Relaxed point defects in KMo6N9 (P-62m)

Each is one defect in a periodic cell, named by the atoms that it adds and removes. Nearby atoms may have rearranged, and its site needn't be the most stable one. Unless it was free, the lattice is the bulk crystal's, which may come from another functional.

One interstitial H atom (HKMo6N9), relaxed in r2SCAN with the lattice free:
17
Lattice="-2.4873 -4.3158 0.0947 -4.9812 0.0044 -0.0948 -0.1873 0.3248 -9.7711" pbc="T T T"
K -4.938 -0.012 -9.8
N -5.809 -1.381 -7.582
N -3.317 0.057 -7.582
N -3.318 -2.819 -7.493
Mo -6.661 -2.78 -6.393
Mo -4.168 -1.347 -6.394
Mo -1.68 0.096 -6.393
N -5.858 -1.295 -4.992
N -3.367 0.143 -4.992
N -3.365 -2.738 -4.867
Mo -4.238 -1.224 -3.564
Mo -4.238 -4.156 -3.457
Mo -1.7 -2.691 -3.457
N -5.903 -4.089 -2.308
N -3.417 -2.648 -2.276
N -0.926 -1.215 -2.308
H -3.454 -2.584 -1.266
